Relaxed structures: Fm-3m TiN(100) on Cmc21 BaZnF4(110)

10 cells of TiN(100) on 2 of BaZnF4(110), with [011] along [001]; the film is strained by −0.2% and −3.7% in the plane and +0.8% along its normal. The learned potential PET-MAD placed the film on the substrate, for up to three pairs of terminations. DFT then relaxed up to 6 Å on each side of the interface, with the rest of the substrate held and the rest of the film rigid, and the same atoms of each slab alone.

The interface (20 Ba, 80 F, 60 N, 60 Ti and 20 Zn atoms), relaxed in r2SCAN+rVV10:
240
Lattice="5.7647 0 0 0 14.933 0 0 0 46.08" pbc="T T F"
F 2.773 2.723 6.62
F 2.773 10.19 6.62
Zn 2.816 1.023 7.34
Zn 2.816 8.49 7.34
F 4.244 7.26 7.45
F 4.244 14.726 7.45
F 1.517 7.115 7.499
F 1.517 14.582 7.499
Ba 2.987 4.802 8.205
Ba 2.987 12.268 8.205
F 5.356 3.62 8.712
F 5.356 11.086 8.712
F 2.653 1.682 9.237
F 2.653 9.149 9.237
Ba 5.761 0.742 9.425
Ba 5.761 8.209 9.425
F 1.37 5.626 10.084
F 4.383 6.074 10.061
F 1.37 13.093 10.084
F 4.383 13.54 10.061
Zn 5.554 4.506 10.508
Zn 5.554 11.973 10.508
F 3.632 3.753 10.829
F 3.632 11.219 10.829
F 0.818 2.929 11.079
F 0.818 10.396 11.079
Zn 2.676 2.103 11.302
Zn 2.676 9.569 11.302
F 4.244 0.969 11.574
F 4.244 8.436 11.574
F 1.477 0.549 11.675
F 1.477 8.015 11.675
Ba 2.863 5.901 12.317
Ba 2.863 13.368 12.317
F 5.519 4.965 12.616
F 5.519 12.431 12.616
F 2.636 2.837 13.242
F 2.636 10.304 13.242
Ba 5.754 1.911 13.514
Ba 5.754 9.377 13.514
F 4.358 7.247 14.141
F 4.358 14.713 14.141
F 1.354 6.859 14.255
F 1.354 14.325 14.255
Zn 5.557 5.725 14.588
Zn 5.557 13.191 14.588
F 3.696 4.879 14.837
F 3.696 12.345 14.837
F 0.813 4.112 15.063
F 0.813 11.578 15.063
Zn 2.674 3.266 15.311
Zn 2.674 10.732 15.311
F 4.236 2.132 15.645
F 4.236 9.598 15.645
F 1.475 1.744 15.759
F 1.475 9.21 15.759
Ba 2.872 7.08 16.386
Ba 2.872 14.546 16.386
F 5.519 6.153 16.658
F 5.519 13.62 16.658
F 2.636 4.026 17.284
F 2.636 11.492 17.284
Ba 5.754 3.099 17.556
Ba 5.754 10.566 17.556
F 4.358 0.969 18.182
F 4.358 8.435 18.182
F 1.354 0.581 18.297
F 1.354 8.047 18.297
Zn 5.557 6.913 18.63
Zn 5.557 14.38 18.63
F 3.696 6.067 18.879
F 3.696 13.534 18.879
F 0.813 5.3 19.104
F 0.813 12.767 19.104
Zn 2.674 4.454 19.353
Zn 2.674 11.921 19.353
F 4.236 3.32 19.687
F 4.236 10.787 19.687
F 1.475 2.932 19.801
F 1.475 10.399 19.801
Ba 2.872 0.802 20.427
Ba 2.872 8.268 20.427
F 5.519 7.342 20.7
F 5.519 14.808 20.7
F 2.636 5.214 21.325
F 2.636 12.681 21.325
Ba 5.744 4.325 21.615
Ba 5.751 11.759 21.594
F 4.345 9.593 22.203
F 1.374 1.812 22.34
F 4.329 2.203 22.257
F 1.36 9.211 22.42
Zn 5.567 0.709 22.566
Zn 5.533 8.122 22.711
F 3.81 14.693 22.717
F 3.72 7.255 23.063
F 0.915 14.099 23.094
F 0.756 6.532 23.295
Zn 2.735 13.143 23.351
Zn 2.695 5.614 23.5
F 4.228 11.884 23.689
F 1.471 4.051 23.83
F 4.28 4.459 23.812
F 1.429 11.704 23.821
Ba 2.808 1.827 24.566
Ba 2.825 9.675 24.591
F 5.482 1.115 24.713
F 5.413 9.115 24.821
F 3.115 14.026 25.069
F 2.578 6.039 25.424
Ba 5.654 13.258 25.453
Ba 0.071 5.238 25.697
F 1.338 2.946 26.533
F 4.313 2.957 26.526
F 4.278 11.34 26.531
F 1.377 0.108 26.618
Zn 5.731 9.907 26.625
F 1.348 11.422 26.562
Zn 5.696 1.509 26.657
F 1.542 8.664 26.66
N 5.724 1.344 28.624
N 5.736 10.216 28.631
N 2.859 13.252 28.624
N 5.73 13.256 28.588
N 2.866 1.337 28.694
N 2.853 4.342 28.704
N 5.74 4.347 28.665
N 2.878 7.26 28.727
N 5.743 7.255 28.665
N 2.869 10.228 28.734
Ti 1.427 11.751 28.721
Ti 4.259 11.768 28.73
Ti 1.46 14.726 28.723
Ti 1.44 2.86 28.781
Ti 4.257 2.893 28.778
Ti 1.476 8.703 28.775
Ti 4.273 14.732 28.82
Ti 1.436 5.803 28.917
Ti 4.287 5.804 28.914
Ti 4.291 8.724 28.872
Ti 2.852 1.323 30.834
Ti 5.74 1.322 30.827
N 1.416 2.808 30.82
N 4.301 2.802 30.813
N 1.42 8.779 30.828
N 4.308 8.783 30.837
Ti 2.851 10.272 30.85
Ti 5.752 10.262 30.84
N 1.417 11.763 30.785
N 4.304 11.76 30.782
Ti 2.85 13.248 30.822
Ti 5.751 13.248 30.814
N 4.303 14.749 30.792
N 1.415 14.753 30.781
Ti 2.863 4.276 30.889
Ti 5.742 4.28 30.877
N 1.421 5.789 30.87
N 4.304 5.793 30.868
Ti 2.859 7.308 30.916
Ti 5.752 7.3 30.9
Ti 1.419 2.796 32.912
Ti 4.304 2.804 32.918
Ti 1.421 5.792 32.937
Ti 4.305 5.793 32.944
Ti 1.423 8.785 32.929
Ti 4.306 8.785 32.935
Ti 1.419 11.77 32.895
Ti 4.303 11.775 32.901
Ti 1.42 14.745 32.895
Ti 4.305 14.752 32.905
N 2.862 1.307 32.971
N 5.746 1.308 32.959
N 2.861 4.296 32.997
N 5.746 4.296 32.992
N 2.864 7.288 33.007
N 5.747 7.29 32.999
N 2.864 10.28 32.979
N 5.746 10.282 32.965
N 2.862 13.259 32.965
N 5.743 13.26 32.959
Ti 2.863 1.314 35.1
Ti 5.746 1.314 35.1
N 1.423 2.806 35.067
N 4.305 2.806 35.067
Ti 2.863 4.301 35.1
Ti 5.746 4.301 35.1
N 1.423 5.793 35.067
N 4.305 5.793 35.067
Ti 2.863 7.287 35.1
Ti 5.746 7.287 35.1
N 1.423 8.779 35.067
N 4.305 8.779 35.067
Ti 2.863 10.274 35.1
Ti 5.746 10.274 35.1
N 1.423 11.766 35.067
N 4.305 11.766 35.067
Ti 2.863 13.261 35.1
Ti 5.746 13.261 35.1
N 1.423 14.752 35.067
N 4.305 14.752 35.067
N 2.863 1.312 37.211
N 5.745 1.312 37.211
Ti 1.42 2.805 37.188
Ti 4.302 2.805 37.188
N 2.863 4.298 37.211
N 5.745 4.298 37.211
Ti 1.42 5.792 37.188
Ti 4.302 5.792 37.188
N 2.863 7.285 37.211
N 5.745 7.285 37.211
Ti 1.42 8.778 37.188
Ti 4.302 8.778 37.188
N 2.863 10.272 37.211
N 5.745 10.272 37.211
Ti 1.42 11.765 37.188
Ti 4.302 11.765 37.188
N 2.863 13.258 37.211
N 5.745 13.258 37.211
Ti 1.42 14.752 37.188
Ti 4.302 14.752 37.188
Ti 2.863 1.311 39.21
Ti 5.745 1.311 39.21
Ti 2.863 4.298 39.21
Ti 5.745 4.298 39.21
Ti 2.863 7.284 39.21
Ti 5.745 7.284 39.21
Ti 2.863 10.271 39.21
Ti 5.745 10.271 39.21
Ti 2.863 13.258 39.21
Ti 5.745 13.258 39.21
N 1.422 2.806 39.415
N 4.305 2.806 39.415
N 1.422 5.793 39.415
N 4.305 5.793 39.415
N 1.422 8.78 39.415
N 4.305 8.78 39.415
N 1.422 11.766 39.415
N 4.305 11.766 39.415
N 1.422 14.753 39.415
N 4.305 14.753 39.415

The strained slab of Fm-3m TiN(100) alone (60 N and 60 Ti atoms), relaxed in r2SCAN+rVV10:
120
Lattice="5.7647 0 0 0 14.933 0 0 0 24" pbc="T T F"
N 2.868 1.343 6.628
N 5.751 1.343 6.628
N 2.868 4.33 6.628
N 5.751 4.33 6.628
N 2.868 7.316 6.628
N 5.751 7.316 6.628
N 2.868 10.303 6.628
N 5.751 10.303 6.628
N 2.868 13.289 6.628
N 5.751 13.29 6.628
Ti 1.427 2.836 6.818
Ti 4.309 2.836 6.818
Ti 1.427 5.823 6.818
Ti 4.309 5.823 6.818
Ti 1.427 8.81 6.818
Ti 4.309 8.81 6.818
Ti 1.427 11.796 6.818
Ti 4.309 11.796 6.818
Ti 1.427 14.783 6.818
Ti 4.309 14.783 6.818
Ti 2.868 1.343 8.849
Ti 5.751 1.343 8.849
N 1.427 2.837 8.8
N 4.309 2.837 8.8
Ti 2.868 4.33 8.849
Ti 5.751 4.33 8.849
N 1.427 5.823 8.8
N 4.31 5.823 8.8
Ti 2.868 7.316 8.849
Ti 5.751 7.317 8.849
N 1.427 8.81 8.8
N 4.309 8.81 8.8
Ti 2.868 10.303 8.85
Ti 5.751 10.303 8.849
N 1.427 11.796 8.8
N 4.309 11.796 8.8
Ti 2.868 13.29 8.849
Ti 5.751 13.29 8.849
N 1.427 14.783 8.8
N 4.31 14.783 8.8
Ti 1.427 2.837 10.894
Ti 4.31 2.837 10.894
Ti 1.428 5.823 10.894
Ti 4.31 5.824 10.894
Ti 1.428 8.81 10.894
Ti 4.31 8.81 10.894
Ti 1.428 11.797 10.894
Ti 4.31 11.796 10.894
Ti 1.428 14.783 10.894
Ti 4.31 14.783 10.894
N 2.869 1.343 10.968
N 5.751 1.343 10.968
N 2.869 4.33 10.968
N 5.751 4.33 10.968
N 2.869 7.317 10.968
N 5.751 7.317 10.968
N 2.869 10.303 10.968
N 5.751 10.303 10.968
N 2.869 13.29 10.968
N 5.751 13.29 10.968
Ti 2.868 1.344 13.083
Ti 5.751 1.344 13.083
N 1.428 2.836 13.051
N 4.31 2.836 13.051
Ti 2.868 4.331 13.083
Ti 5.751 4.331 13.083
N 1.428 5.823 13.051
N 4.31 5.823 13.051
Ti 2.868 7.317 13.083
Ti 5.751 7.317 13.083
N 1.428 8.809 13.051
N 4.31 8.809 13.051
Ti 2.868 10.304 13.083
Ti 5.751 10.304 13.083
N 1.428 11.796 13.051
N 4.31 11.796 13.051
Ti 2.868 13.291 13.083
Ti 5.751 13.291 13.083
N 1.428 14.783 13.051
N 4.31 14.783 13.051
N 2.868 1.342 15.194
N 5.75 1.342 15.194
Ti 1.425 2.835 15.172
Ti 4.307 2.835 15.172
N 2.868 4.329 15.194
N 5.75 4.329 15.194
Ti 1.425 5.822 15.172
Ti 4.307 5.822 15.172
N 2.868 7.315 15.194
N 5.75 7.315 15.194
Ti 1.425 8.808 15.172
Ti 4.307 8.808 15.172
N 2.868 10.302 15.194
N 5.75 10.302 15.194
Ti 1.425 11.795 15.172
Ti 4.307 11.795 15.172
N 2.868 13.288 15.194
N 5.75 13.288 15.194
Ti 1.425 14.782 15.172
Ti 4.307 14.782 15.172
Ti 2.868 1.341 17.194
Ti 5.75 1.341 17.194
Ti 2.868 4.328 17.194
Ti 5.75 4.328 17.194
Ti 2.868 7.315 17.194
Ti 5.75 7.315 17.194
Ti 2.868 10.301 17.194
Ti 5.75 10.301 17.194
Ti 2.868 13.288 17.194
Ti 5.75 13.288 17.194
N 1.427 2.837 17.398
N 4.31 2.837 17.398
N 1.427 5.823 17.398
N 4.31 5.823 17.398
N 1.427 8.81 17.398
N 4.31 8.81 17.398
N 1.427 11.796 17.398
N 4.31 11.796 17.398
N 1.427 14.783 17.398
N 4.31 14.783 17.398

The interface (20 Ba, 80 F, 60 N, 60 Ti and 20 Zn atoms), relaxed in r2SCAN+rVV10:
240
Lattice="5.7647 0 0 0 14.933 0 0 0 46.08" pbc="T T F"
F 2.634 0.116 6.821
F 2.634 7.583 6.821
Ba 0.085 6.824 7.072
Ba 0.085 14.29 7.072
F 4.396 4.8 7.484
F 4.396 12.267 7.484
F 1.274 4.52 7.595
F 1.274 11.987 7.595
Zn 5.57 3.393 8.139
Zn 5.57 10.86 8.139
F 0.803 1.718 8.265
F 0.803 9.185 8.265
F 3.878 2.395 8.37
F 3.878 9.861 8.37
Zn 2.718 0.856 8.648
Zn 2.718 8.323 8.648
F 4.282 7.144 9.085
F 4.282 14.611 9.085
F 1.469 6.858 9.258
F 1.469 14.325 9.258
Ba 2.869 4.675 9.718
Ba 2.869 12.142 9.718
F 5.593 3.765 10.11
F 5.593 11.232 10.11
F 2.584 1.666 10.669
F 2.584 9.133 10.669
Ba 5.748 0.733 10.987
Ba 5.748 8.199 10.987
F 4.364 6.037 11.596
F 4.364 13.503 11.596
F 1.377 5.622 11.713
F 1.377 13.089 11.713
Zn 5.557 4.536 12.059
Zn 5.557 12.003 12.059
F 3.696 3.69 12.307
F 3.696 11.157 12.307
F 0.813 2.923 12.533
F 0.813 10.39 12.533
Zn 2.674 2.077 12.782
Zn 2.674 9.544 12.782
F 4.236 0.943 13.115
F 4.236 8.41 13.115
F 1.475 0.555 13.229
F 1.475 8.022 13.229
Ba 2.872 5.891 13.856
Ba 2.872 13.358 13.856
F 5.519 4.965 14.128
F 5.519 12.431 14.128
F 2.636 2.837 14.754
F 2.636 10.304 14.754
Ba 5.754 1.911 15.026
Ba 5.754 9.377 15.026
F 4.358 7.247 15.653
F 4.358 14.713 15.653
F 1.354 6.859 15.767
F 1.354 14.325 15.767
Zn 5.557 5.725 16.101
Zn 5.557 13.191 16.101
F 3.696 4.879 16.349
F 3.696 12.345 16.349
F 0.813 4.112 16.575
F 0.813 11.578 16.575
Zn 2.674 3.266 16.824
Zn 2.674 10.732 16.824
F 4.236 2.132 17.157
F 4.236 9.598 17.157
F 1.475 1.744 17.271
F 1.475 9.21 17.271
Ba 2.872 7.08 17.898
Ba 2.872 14.546 17.898
F 5.519 6.153 18.17
F 5.519 13.62 18.17
F 2.636 4.026 18.796
F 2.636 11.492 18.796
Ba 5.754 3.099 19.068
Ba 5.754 10.566 19.068
F 4.358 0.969 19.695
F 4.358 8.435 19.695
F 1.354 0.581 19.809
F 1.354 8.047 19.809
Zn 5.557 6.913 20.142
Zn 5.557 14.38 20.142
F 3.696 6.067 20.391
F 3.696 13.534 20.391
F 0.813 5.3 20.616
F 0.813 12.767 20.616
Zn 2.674 4.454 20.865
Zn 2.674 11.921 20.865
F 4.245 3.362 21.216
F 4.244 10.809 21.155
F 1.489 10.392 21.275
F 1.477 2.975 21.378
Ba 2.898 0.842 21.928
Ba 2.821 8.217 21.98
F 5.479 14.74 22.21
F 5.528 7.305 22.259
F 2.69 5.322 22.833
F 2.682 12.485 22.901
Ba 5.7 11.803 23.048
Ba 5.741 4.442 23.168
F 4.33 9.602 23.621
F 4.524 2.124 23.661
F 1.287 9.527 23.846
F 1.366 1.655 23.896
Zn 5.592 0.498 24.277
Zn 5.597 8.252 24.384
F 3.628 14.76 24.374
F 0.933 13.827 24.5
F 1.145 6.868 24.709
F 3.836 7.292 24.698
Zn 2.73 5.682 24.89
Zn 2.747 13.139 24.887
F 4.282 11.991 25.181
F 1.511 4.227 25.285
F 4.213 4.498 25.271
Ba 3.031 2.191 25.742
Ba 2.932 9.801 25.797
F 5.412 9.196 26.209
F 5.258 0.767 26.253
F 1.984 12.206 26.395
N 3.659 7.922 28.445
N 3.664 13.898 28.44
Ti 5.13 0.469 28.504
N 0.813 1.976 28.472
N 3.658 1.972 28.455
N 0.785 4.947 28.507
N 3.663 4.938 28.477
N 0.803 7.909 28.521
N 0.79 10.879 28.524
N 3.667 10.878 28.455
Ti 2.21 12.396 28.545
N 0.784 13.898 28.49
Ti 5.146 9.382 28.584
Ti 5.104 12.402 28.62
Ti 2.223 0.425 28.687
Ti 2.211 3.493 28.729
Ti 5.12 3.47 28.675
Ti 2.225 6.425 28.683
Ti 5.108 6.424 28.656
Ti 2.218 9.393 28.769
N 2.229 0.449 30.648
N 5.109 0.45 30.595
N 5.108 6.43 30.647
N 5.11 9.418 30.634
N 2.228 12.404 30.615
N 5.106 12.402 30.616
Ti 0.78 1.939 30.682
Ti 3.677 1.94 30.665
N 2.228 3.442 30.682
N 5.109 3.441 30.654
Ti 0.781 4.941 30.716
Ti 3.673 4.938 30.713
N 2.23 6.432 30.662
Ti 0.776 7.922 30.709
Ti 3.679 7.927 30.698
N 2.227 9.416 30.702
Ti 0.78 10.915 30.68
Ti 3.673 10.911 30.663
Ti 0.778 13.892 30.663
Ti 3.675 13.893 30.657
Ti 2.226 0.45 32.736
Ti 5.11 0.454 32.73
Ti 5.11 3.437 32.745
Ti 5.108 6.431 32.749
Ti 5.109 9.419 32.744
Ti 2.226 12.403 32.736
Ti 5.109 12.404 32.726
N 0.785 1.944 32.805
N 3.669 1.943 32.803
Ti 2.227 3.437 32.753
N 0.785 4.935 32.819
N 3.668 4.935 32.817
Ti 2.227 6.43 32.759
N 0.785 7.925 32.818
N 3.669 7.925 32.813
Ti 2.227 9.421 32.756
N 0.784 10.914 32.807
N 3.669 10.914 32.801
N 0.785 13.893 32.796
N 3.668 13.894 32.792
N 2.228 0.455 34.893
N 5.11 0.455 34.893
Ti 0.786 1.949 34.926
Ti 3.668 1.949 34.926
N 2.228 3.441 34.893
N 5.11 3.441 34.893
Ti 0.786 4.936 34.926
Ti 3.668 4.936 34.926
N 2.228 6.428 34.893
N 5.11 6.428 34.893
Ti 0.786 7.923 34.926
Ti 3.668 7.923 34.926
N 2.228 9.415 34.893
N 5.11 9.415 34.893
Ti 0.786 10.909 34.926
Ti 3.668 10.909 34.926
N 2.228 12.401 34.893
N 5.11 12.401 34.893
Ti 0.786 13.896 34.926
Ti 3.668 13.896 34.926
Ti 2.225 0.454 37.014
Ti 5.107 0.454 37.014
N 0.785 1.947 37.037
N 3.668 1.947 37.037
Ti 2.225 3.441 37.014
Ti 5.107 3.441 37.014
N 0.785 4.934 37.037
N 3.668 4.934 37.037
Ti 2.225 6.427 37.014
Ti 5.107 6.427 37.014
N 0.785 7.92 37.037
N 3.668 7.92 37.037
Ti 2.225 9.414 37.014
Ti 5.107 9.414 37.014
N 0.785 10.907 37.037
N 3.668 10.907 37.037
Ti 2.225 12.4 37.014
Ti 5.107 12.4 37.014
N 0.785 13.894 37.037
N 3.668 13.894 37.037
Ti 0.785 1.947 39.036
Ti 3.668 1.947 39.036
Ti 0.785 4.933 39.036
Ti 3.668 4.933 39.036
Ti 0.785 7.92 39.036
Ti 3.668 7.92 39.036
Ti 0.785 10.906 39.036
Ti 3.668 10.906 39.036
Ti 0.785 13.893 39.036
Ti 3.668 13.893 39.036
N 2.227 0.455 39.241
N 5.109 0.455 39.241
N 2.227 3.442 39.241
N 5.109 3.442 39.241
N 2.227 6.428 39.241
N 5.109 6.428 39.241
N 2.227 9.415 39.241
N 5.109 9.415 39.241
N 2.227 12.402 39.241
N 5.109 12.402 39.241
